Relaxed surfaces of AcOH (F-43m)

Miller indices refer to the conventional cell with roughly a = 5.9 Å. A slab's termination, or an adsorbate's site, needn't be the most stable one. Unless it was free, the lattice is the bulk crystal's, which may come from another functional.

A (331) slab (10 Ac, 10 H and 10 O atoms), relaxed in r2SCAN with the first 12 atoms held:
30
Lattice="4.1741 0 0 2.0871 9.0973 0 0 0 28.6655" pbc="T T F"
O 2.087 2.394 11.963
Ac 4.174 0.958 12.301
H 4.174 8.618 12.64
O 4.174 5.746 13.317
Ac 2.087 4.309 13.656
H 4.174 2.873 13.994
O 0 0 14.671
Ac 4.174 7.661 15.01
H 2.087 6.224 15.348
O 2.087 3.352 16.026
Ac 4.174 1.915 16.364
H 2.087 0.479 16.703
O 2.087 1.341 8.192
Ac 4.174 0.111 8.359
H 4.174 7.583 8.372
Ac 2.087 3.355 9.629
O 4.174 4.614 9.62
H 4.174 1.843 9.989
O 2.087 8.199 10.564
Ac 4.174 6.656 10.837
H 2.087 5.336 11.369
O 4.174 6.715 17.487
Ac 2.087 5.23 17.758
H 4.174 3.792 18.091
O 4.174 0.931 18.752
Ac 4.174 8.596 19.01
H 2.087 7.212 19.599
O 2.087 3.868 19.839
Ac 4.174 2.79 20.297
H 2.087 1.21 21.046

A (110) slab (7 Ac, 7 H and 7 O atoms), relaxed in r2SCAN:
21
Lattice="4.1741 0 0 0 5.9031 0 0 0 28.3224" pbc="T T F"
H 2.087 4.34 7.644
Ac 0 0.031 8.052
O 2.087 1.203 8.269
Ac 2.087 2.962 9.936
H 0 1.513 10
O 0 4.486 9.957
Ac 0 0.052 12.087
O 2.087 1.524 12.082
H 2.087 4.471 12.066
H 0 1.524 14.161
Ac 2.087 3.002 14.161
O 0 4.483 14.161
Ac 0 0.052 16.235
O 2.087 1.524 16.24
H 2.087 4.471 16.257
H 0 1.513 18.322
Ac 2.087 2.962 18.386
O 0 4.486 18.366
O 2.087 1.203 20.053
Ac 0 0.031 20.27
H 2.087 4.34 20.679

A (111) slab (5 Ac, 5 H and 5 O atoms), relaxed in r2SCAN with the first 7 atoms held:
15
Lattice="4.1741 0 0 -2.0871 3.6149 0 0 0 31.1367" pbc="T T F"
Ac 0 2.41 12.16
H 2.087 1.205 13.012
O 0 2.41 14.716
Ac 2.087 1.205 15.568
H 0 0 16.42
O 2.087 1.205 18.124
Ac 0 0 18.977
O 2.087 1.205 8.254
Ac 0 0 8.788
H 0 2.41 9.731
O 0 0 11.426
H 0 2.41 19.983
O 0 0 21.642
Ac 0 2.41 22.388
H 2.087 1.205 23.453

A (211) slab (20 Ac, 20 H and 20 O atoms), relaxed in r2SCAN with the first 18 atoms held:
60
Lattice="8.3482 0 0 4.1741 10.2245 0 0 0 27.8497" pbc="T T F"
H 2.087 0.852 12.72
H 6.261 0.852 12.72
Ac 2.087 3.408 12.72
Ac 6.261 3.408 12.72
O 6.261 5.964 12.72
O 10.435 5.964 12.72
H 4.174 4.26 13.925
H 8.348 4.26 13.925
Ac 4.174 6.816 13.925
Ac 8.348 6.816 13.925
O 4.174 9.372 13.925
O 8.348 9.372 13.925
Ac 2.087 0 15.13
Ac 6.261 0 15.13
O 2.087 2.556 15.13
O 6.261 2.556 15.13
H 6.261 7.668 15.13
H 10.435 7.668 15.13
H 10.435 7.807 7.756
Ac 6.261 0.049 8.081
O 6.261 2.434 8.165
H 4.099 0.773 8.909
H 8.424 0.773 8.909
Ac 4.305 3.414 9.219
Ac 8.217 3.414 9.219
O 4.22 5.732 9.475
O 8.302 5.732 9.475
H 2.087 4.036 10.122
Ac 10.435 6.748 10.188
O 10.435 9.449 10.202
H 6.261 4.143 10.338
Ac 6.261 6.802 10.381
O 6.261 9.19 10.748
O 4.19 2.578 11.47
O 8.333 2.578 11.47
H 4.071 7.679 11.529
H 8.451 7.679 11.529
Ac 4.226 10.173 11.51
Ac 8.296 10.173 11.51
O 4.222 5.983 16.341
O 8.301 5.983 16.341
H 4.173 0.774 16.356
H 8.349 0.774 16.356
Ac 4.187 3.421 16.377
Ac 8.335 3.421 16.377
H 2.087 4.244 17.473
Ac 6.261 6.789 17.457
O 6.261 9.42 17.514
H 6.261 4.317 17.605
Ac 10.435 6.78 17.73
O 10.435 9.545 17.705
Ac 0.087 0.018 18.644
Ac 4.087 0.018 18.644
O 3.858 2.361 18.588
O 8.665 2.361 18.588
H 4.289 7.712 18.815
H 8.234 7.712 18.815
O 10.435 5.59 19.659
Ac 2.087 3.371 19.794
H 2.087 0.578 20.318
